Relaxed crystal structures

CaSc2Se4 (P2/m), relaxed in HSEsol:
{"group": "P2/m", "cell": {"a": 6.591, "b": 3.897, "c": 7.056, "beta": 107.44}, "sites": [["Ca", "1a", 0, 0, 0], ["Sc", "1f", 0, 0.5, 0.5], ["Sc", "1g", 0.5, 0, 0.5], ["Se", "2m", 0.241, 0, 0.7214], ["Se", "2n", 0.264, 0.5, 0.2707]]}

Ca7ZnSc16Se32 (C2/m), relaxed in HSEsol:
{"group": "C2/m", "cell": {"a": 16.105, "b": 15.567, "c": 13.175, "beta": 124.25}, "sites": [["Ca", "2a", 0, 0, 0], ["Ca", "2b", 0, 0.5, 0], ["Ca", "2c", 0, 0, 0.5], ["Ca", "4g", 0, 0.2477, 0], ["Ca", "4h", 0, 0.2526, 0.5], ["Zn", "2d", 0, 0.5, 0.5], ["Sc", "4e", 0.25, 0.25, 0], ["Sc", "4f", 0.25, 0.25, 0.5], ["Sc", "4i", 0.2518, 0, 0.5012], ["Sc", "4i", 0.2567, 0, 0.0072], ["Sc", "8j", 0.2459, 0.3752, 0.7442], ["Sc", "8j", 0.2498, 0.3752, 0.2493], ["Se", "4i", 0.1401, 0, 0.2599], ["Se", "4i", 0.1414, 0, 0.7645], ["Se", "4i", 0.3617, 0, 0.7422], ["Se", "4i", 0.3747, 0, 0.2624], ["Se", "8j", 0.1304, 0.3776, 0.4979], ["Se", "8j", 0.1322, 0.3741, 0.9993], ["Se", "8j", 0.1347, 0.1251, 0.5027], ["Se", "8j", 0.1381, 0.249, 0.7592], ["Se", "8j", 0.139, 0.1229, 0.0071], ["Se", "8j", 0.1396, 0.2491, 0.2594]]}

Ca7NiSc16Se32 (C2/m), relaxed in HSEsol:
{"group": "C2/m", "cell": {"a": 16.053, "b": 15.564, "c": 13.166, "beta": 124.19}, "sites": [["Ca", "2a", 0, 0, 0], ["Ca", "2b", 0, 0.5, 0], ["Ca", "2c", 0, 0, 0.5], ["Ca", "4g", 0, 0.2474, 0], ["Ca", "4h", 0, 0.2522, 0.5], ["Ni", "2d", 0, 0.5, 0.5], ["Sc", "4e", 0.25, 0.25, 0], ["Sc", "4f", 0.25, 0.25, 0.5], ["Sc", "4i", 0.2531, 0, 0.5014], ["Sc", "4i", 0.2574, 0, 0.0085], ["Sc", "8j", 0.244, 0.3762, 0.744], ["Sc", "8j", 0.2497, 0.3752, 0.2493], ["Se", "4i", 0.1409, 0, 0.2602], ["Se", "4i", 0.1412, 0, 0.7643], ["Se", "4i", 0.3622, 0, 0.7423], ["Se", "4i", 0.376, 0, 0.2611], ["Se", "8j", 0.1264, 0.3804, 0.4974], ["Se", "8j", 0.132, 0.3739, 0.9995], ["Se", "8j", 0.1353, 0.125, 0.5024], ["Se", "8j", 0.1374, 0.2486, 0.7591], ["Se", "8j", 0.139, 0.123, 0.0071], ["Se", "8j", 0.1404, 0.2483, 0.2603]]}

Ca7ZnSc16Se32 (C2/m), relaxed in r2SCAN:
{"group": "C2/m", "cell": {"a": 16.28, "b": 15.704, "c": 13.339, "beta": 124.41}, "sites": [["Ca", "2a", 0, 0, 0], ["Ca", "2b", 0, 0.5, 0], ["Ca", "2c", 0, 0, 0.5], ["Ca", "4g", 0, 0.2478, 0], ["Ca", "4h", 0, 0.2527, 0.5], ["Zn", "2d", 0, 0.5, 0.5], ["Sc", "4e", 0.25, 0.25, 0], ["Sc", "4f", 0.25, 0.25, 0.5], ["Sc", "4i", 0.2519, 0, 0.5013], ["Sc", "4i", 0.256, 0, 0.006], ["Sc", "8j", 0.2457, 0.3754, 0.7442], ["Sc", "8j", 0.2497, 0.375, 0.2494], ["Se", "4i", 0.1404, 0, 0.2599], ["Se", "4i", 0.1415, 0, 0.764], ["Se", "4i", 0.3614, 0, 0.7423], ["Se", "4i", 0.3749, 0, 0.2631], ["Se", "8j", 0.1306, 0.3775, 0.4982], ["Se", "8j", 0.1323, 0.3742, 0.9997], ["Se", "8j", 0.1347, 0.125, 0.503], ["Se", "8j", 0.1384, 0.249, 0.7591], ["Se", "8j", 0.139, 0.1229, 0.0074], ["Se", "8j", 0.1399, 0.2489, 0.2593]]}

Ca7NiSc16Se32 (C2/m), relaxed in r2SCAN:
{"group": "C2/m", "cell": {"a": 16.209, "b": 15.688, "c": 13.328, "beta": 124.32}, "sites": [["Ca", "2a", 0, 0, 0], ["Ca", "2b", 0, 0.5, 0], ["Ca", "2c", 0, 0, 0.5], ["Ca", "4g", 0, 0.2477, 0], ["Ca", "4h", 0, 0.2525, 0.5], ["Ni", "2d", 0, 0.5, 0.5], ["Sc", "4e", 0.25, 0.25, 0], ["Sc", "4f", 0.25, 0.25, 0.5], ["Sc", "4i", 0.2532, 0, 0.5015], ["Sc", "4i", 0.2565, 0, 0.0074], ["Sc", "8j", 0.2441, 0.3764, 0.7442], ["Sc", "8j", 0.2499, 0.3751, 0.2495], ["Se", "4i", 0.1409, 0, 0.2602], ["Se", "4i", 0.141, 0, 0.7637], ["Se", "4i", 0.362, 0, 0.7423], ["Se", "4i", 0.3753, 0, 0.2604], ["Se", "8j", 0.1266, 0.3804, 0.498], ["Se", "8j", 0.1322, 0.374, 0.0001], ["Se", "8j", 0.1352, 0.1251, 0.5028], ["Se", "8j", 0.1376, 0.2488, 0.7591], ["Se", "8j", 0.1386, 0.1231, 0.0072], ["Se", "8j", 0.1404, 0.2483, 0.2604]]}

Ca7Sc16RhSe32 (P-1), relaxed in HSEsol:
{"group": "P-1", "cell": {"a": 11.138, "b": 11.224, "c": 13.166, "alpha": 66.17, "beta": 66.05, "gamma": 88.14}, "sites": [["Ca", "1a", 0, 0, 0], ["Ca", "1b", 0, 0, 0.5], ["Ca", "1e", 0.5, 0.5, 0], ["Ca", "2i", 0.2466, 0.7524, 0.0011], ["Ca", "2i", 0.2541, 0.7465, 0.4998], ["Sc", "1c", 0, 0.5, 0], ["Sc", "1d", 0.5, 0, 0], ["Sc", "1f", 0.5, 0, 0.5], ["Sc", "1g", 0, 0.5, 0.5], ["Sc", "2i", 0.1248, 0.3751, 0.2497], ["Sc", "2i", 0.1368, 0.3809, 0.7419], ["Sc", "2i", 0.2553, 0.2512, 0.4982], ["Sc", "2i", 0.2573, 0.2573, 0.992], ["Sc", "2i", 0.3755, 0.1256, 0.2489], ["Sc", "2i", 0.3809, 0.1308, 0.7425], ["Rh", "1h", 0.5, 0.5, 0.5], ["Se", "2i", 0.0101, 0.2615, 0.498], ["Se", "2i", 0.0168, 0.2628, 0.9918], ["Se", "2i", 0.1065, 0.6102, 0.2618], ["Se", "2i", 0.1126, 0.6132, 0.7588], ["Se", "2i", 0.1404, 0.1425, 0.2352], ["Se", "2i", 0.1407, 0.1424, 0.7395], ["Se", "2i", 0.2421, 0.4939, 0.9995], ["Se", "2i", 0.2589, 0.0097, 0.4973], ["Se", "2i", 0.2618, 0.017, 0.9926], ["Se", "2i", 0.2641, 0.4927, 0.4957], ["Se", "2i", 0.3626, 0.3615, 0.2573], ["Se", "2i", 0.3805, 0.3758, 0.7359], ["Se", "2i", 0.3849, 0.8898, 0.241], ["Se", "2i", 0.3873, 0.8908, 0.7416], ["Se", "2i", 0.4937, 0.2458, 0.4966], ["Se", "2i", 0.4947, 0.242, 0.9985]]}

Ca7Sc16VSe32 (C2/m), relaxed in HSEsol:
{"group": "C2/m", "cell": {"a": 16.052, "b": 15.571, "c": 13.168, "beta": 124.02}, "sites": [["Ca", "2a", 0, 0, 0], ["Ca", "2b", 0, 0.5, 0], ["Ca", "2c", 0, 0, 0.5], ["Ca", "4g", 0, 0.248, 0], ["Ca", "4h", 0, 0.2515, 0.5], ["Sc", "4e", 0.25, 0.25, 0], ["Sc", "4f", 0.25, 0.25, 0.5], ["Sc", "4i", 0.2532, 0, 0.5013], ["Sc", "4i", 0.2555, 0, 0.0065], ["Sc", "8j", 0.2445, 0.3762, 0.7454], ["Sc", "8j", 0.25, 0.1249, 0.7504], ["V", "2d", 0, 0.5, 0.5], ["Se", "4i", 0.1404, 0, 0.7629], ["Se", "4i", 0.1414, 0, 0.2604], ["Se", "4i", 0.362, 0, 0.7419], ["Se", "4i", 0.3722, 0, 0.2532], ["Se", "8j", 0.1275, 0.3794, 0.4985], ["Se", "8j", 0.133, 0.3741, 0.001], ["Se", "8j", 0.1355, 0.1249, 0.5025], ["Se", "8j", 0.1374, 0.2489, 0.7593], ["Se", "8j", 0.1379, 0.1236, 0.0062], ["Se", "8j", 0.1405, 0.2483, 0.2605]]}

Ca7Sc16TiSe32 (C2/m), relaxed in HSEsol:
{"group": "C2/m", "cell": {"a": 16.058, "b": 15.575, "c": 13.17, "beta": 123.99}, "sites": [["Ca", "2a", 0, 0, 0], ["Ca", "2b", 0, 0.5, 0], ["Ca", "2c", 0, 0, 0.5], ["Ca", "4g", 0, 0.2483, 0], ["Ca", "4h", 0, 0.2516, 0.5], ["Sc", "4e", 0.25, 0.25, 0], ["Sc", "4f", 0.25, 0.25, 0.5], ["Sc", "4i", 0.253, 0, 0.5012], ["Sc", "4i", 0.2545, 0, 0.0052], ["Sc", "8j", 0.2447, 0.3757, 0.7455], ["Sc", "8j", 0.2499, 0.1248, 0.7501], ["Ti", "2d", 0, 0.5, 0.5], ["Se", "4i", 0.1401, 0, 0.7626], ["Se", "4i", 0.1417, 0, 0.2603], ["Se", "4i", 0.3619, 0, 0.7419], ["Se", "4i", 0.3715, 0, 0.2522], ["Se", "8j", 0.1284, 0.3783, 0.4984], ["Se", "8j", 0.1333, 0.3743, 0.0012], ["Se", "8j", 0.1353, 0.1248, 0.5025], ["Se", "8j", 0.1374, 0.2489, 0.7593], ["Se", "8j", 0.1378, 0.1237, 0.0062], ["Se", "8j", 0.1404, 0.2486, 0.2603]]}

Ca7Sc16SnSe32 (C2/m), relaxed in HSEsol:
{"group": "C2/m", "cell": {"a": 16.201, "b": 15.607, "c": 13.181, "beta": 123.59}, "sites": [["Ca", "2a", 0, 0, 0], ["Ca", "2b", 0, 0.5, 0], ["Ca", "2c", 0, 0, 0.5], ["Ca", "4g", 0, 0.2503, 0], ["Ca", "4h", 0, 0.2513, 0.5], ["Sc", "4e", 0.25, 0.25, 0], ["Sc", "4f", 0.25, 0.25, 0.5], ["Sc", "4i", 0.2489, 0, 0.4997], ["Sc", "4i", 0.2486, 0, 0.9979], ["Sc", "8j", 0.2491, 0.1249, 0.2495], ["Sc", "8j", 0.2498, 0.1253, 0.7497], ["Sn", "2d", 0, 0.5, 0.5], ["Se", "4i", 0.1389, 0, 0.2595], ["Se", "4i", 0.1391, 0, 0.7591], ["Se", "4i", 0.3589, 0, 0.239], ["Se", "4i", 0.36, 0, 0.7398], ["Se", "8j", 0.1348, 0.1252, 0.0026], ["Se", "8j", 0.1348, 0.1255, 0.5033], ["Se", "8j", 0.1359, 0.3752, 0.0038], ["Se", "8j", 0.1369, 0.3754, 0.504], ["Se", "8j", 0.1391, 0.2504, 0.2597], ["Se", "8j", 0.1397, 0.2506, 0.7597]]}

SrCa7Sc16Se32 (C2/m), relaxed in HSEsol:
{"group": "C2/m", "cell": {"a": 16.229, "b": 15.641, "c": 13.179, "beta": 123.4}, "sites": [["Sr", "2a", 0, 0, 0], ["Ca", "2b", 0, 0.5, 0], ["Ca", "2c", 0, 0, 0.5], ["Ca", "2d", 0, 0.5, 0.5], ["Ca", "4g", 0, 0.2506, 0], ["Ca", "4h", 0, 0.249, 0.5], ["Sc", "4e", 0.25, 0.25, 0], ["Sc", "4f", 0.25, 0.25, 0.5], ["Sc", "4i", 0.2518, 0, 0.0008], ["Sc", "4i", 0.2528, 0, 0.5033], ["Sc", "8j", 0.2471, 0.3745, 0.7476], ["Sc", "8j", 0.25, 0.1251, 0.7502], ["Se", "4i", 0.1402, 0, 0.7608], ["Se", "4i", 0.1455, 0, 0.2661], ["Se", "4i", 0.361, 0, 0.7418], ["Se", "4i", 0.3618, 0, 0.2406], ["Se", "8j", 0.1339, 0.3742, 0.5016], ["Se", "8j", 0.1351, 0.3749, 0.0036], ["Se", "8j", 0.1366, 0.1245, 0.5045], ["Se", "8j", 0.1393, 0.1267, 0.006], ["Se", "8j", 0.1388, 0.2491, 0.7595], ["Se", "8j", 0.1405, 0.2493, 0.26]]}

Ca7MgSc16Se32 (C2/m), no spin, relaxed in HSEsol:
{"group": "C2/m", "cell": {"a": 16.135, "b": 15.529, "c": 13.189, "beta": 124.06}, "sites": [["Ca", "2a", 0, 0, 0], ["Ca", "2b", 0, 0.5, 0], ["Ca", "2c", 0, 0, 0.5], ["Ca", "4g", 0, 0.2486, 0], ["Ca", "4h", 0, 0.2512, 0.5], ["Mg", "2d", 0, 0.5, 0.5], ["Sc", "4e", 0.25, 0.25, 0], ["Sc", "4f", 0.25, 0.25, 0.5], ["Sc", "4i", 0.2517, 0, 0.5009], ["Sc", "4i", 0.2545, 0, 0.0052], ["Sc", "8j", 0.2466, 0.3755, 0.7467], ["Sc", "8j", 0.2499, 0.3751, 0.2496], ["Se", "4i", 0.1403, 0, 0.2601], ["Se", "4i", 0.1404, 0, 0.7624], ["Se", "4i", 0.3616, 0, 0.7415], ["Se", "4i", 0.3693, 0, 0.2515], ["Se", "8j", 0.1305, 0.3776, 0.4997], ["Se", "8j", 0.1334, 0.3743, 1.0011], ["Se", "8j", 0.1353, 0.125, 0.5027], ["Se", "8j", 0.1381, 0.2492, 0.7594], ["Se", "8j", 0.1374, 0.1238, 0.0054], ["Se", "8j", 0.1399, 0.249, 0.26]]}
